Relaxed structures: LiCd2GaS4

In LiCd2GaS4, a fraction x of the S atoms was replaced by Se. Every composition used one cell of 8 atoms with 4 of these sites, and the atoms and the lattice relaxed.

LiCd2GaS4 (I-42m), relaxed in PBEsol (GPAW):
{"group": "I-42m", "cell": {"a": 5.723, "c": 10.922}, "sites": [["Cd", "4d", 0, 0.5, 0.25], ["Ga", "2b", 0, 0, 0.5], ["Li", "2a", 0, 0, 0], ["S", "8i", 0.2391, 0.2391, 0.6142]]}

LiCd2GaS4 (I-42m), relaxed in r2SCAN (GPAW):
{"group": "I-42m", "cell": {"a": 5.756, "c": 11.0}, "sites": [["Cd", "4d", 0, 0.5, 0.25], ["Ga", "2b", 0, 0, 0.5], ["Li", "2a", 0, 0, 0], ["S", "8i", 0.237, 0.237, 0.6133]]}

LiCd2GaS4 (I-42m), relaxed in r2SCAN-L (VASP):
{"group": "I-42m", "cell": {"a": 5.741, "c": 11.031}, "sites": [["Cd", "4d", 0, 0.5, 0.25], ["Ga", "2b", 0, 0, 0.5], ["Li", "2a", 0, 0, 0], ["S", "8i", 0.2381, 0.2381, 0.6113]]}

LiCd2GaSeS3 (Cm), relaxed in r2SCAN-L (VASP):
{"group": "Cm", "cell": {"a": 8.22, "b": 8.205, "c": 6.911, "beta": 126.09}, "sites": [["Cd", "4b", 0.0025, 0.2567, 0.5069], ["Ga", "2a", 0.4909, 0, 0.996], ["Li", "2a", 0.007, 0, 0.9914], ["S", "2a", 0.3722, 0, 0.2238], ["S", "4b", 0.386, 0.2364, 0.7765], ["Se", "2a", 0.353, 0.5, 0.2221]]}

LiCd2GaSe2S2 (Fmm2), relaxed in r2SCAN (GPAW):
{"group": "Fmm2", "cell": {"a": 8.323, "b": 8.333, "c": 11.253}, "sites": [["Cd", "8b", 0.25, 0.25, 0.2568], ["Ga", "4a", 0, 0, 0.4977], ["Li", "4a", 0, 0, 0.9881], ["S", "8c", 0, 0.2331, 0.3865], ["Se", "8d", 0.243, 0, 0.6138]]}

LiCd2GaSe2S2 (Fmm2), relaxed in r2SCAN-L (VASP):
{"group": "Fmm2", "cell": {"a": 8.296, "b": 8.316, "c": 11.336}, "sites": [["Cd", "8b", 0.25, 0.25, 0.2429], ["Ga", "4a", 0, 0, 0.503], ["Li", "4a", 0, 0, 0.011], ["S", "8d", 0.2343, 0, 0.612], ["Se", "8c", 0, 0.2443, 0.388]]}

LiCd2GaSe4 (I-42m), relaxed in PBEsol (GPAW):
{"group": "I-42m", "cell": {"a": 5.987, "c": 11.45}, "sites": [["Cd", "4d", 0, 0.5, 0.25], ["Ga", "2b", 0, 0, 0.5], ["Li", "2a", 0, 0, 0], ["Se", "8i", 0.2409, 0.2409, 0.6148]]}

LiCd2GaSe4 (I-42m), relaxed in r2SCAN-L (VASP):
{"group": "I-42m", "cell": {"a": 6.013, "c": 11.64}, "sites": [["Cd", "4d", 0, 0.5, 0.25], ["Ga", "2b", 0, 0, 0.5], ["Li", "2a", 0, 0, 0], ["Se", "8i", 0.2403, 0.2403, 0.6126]]}
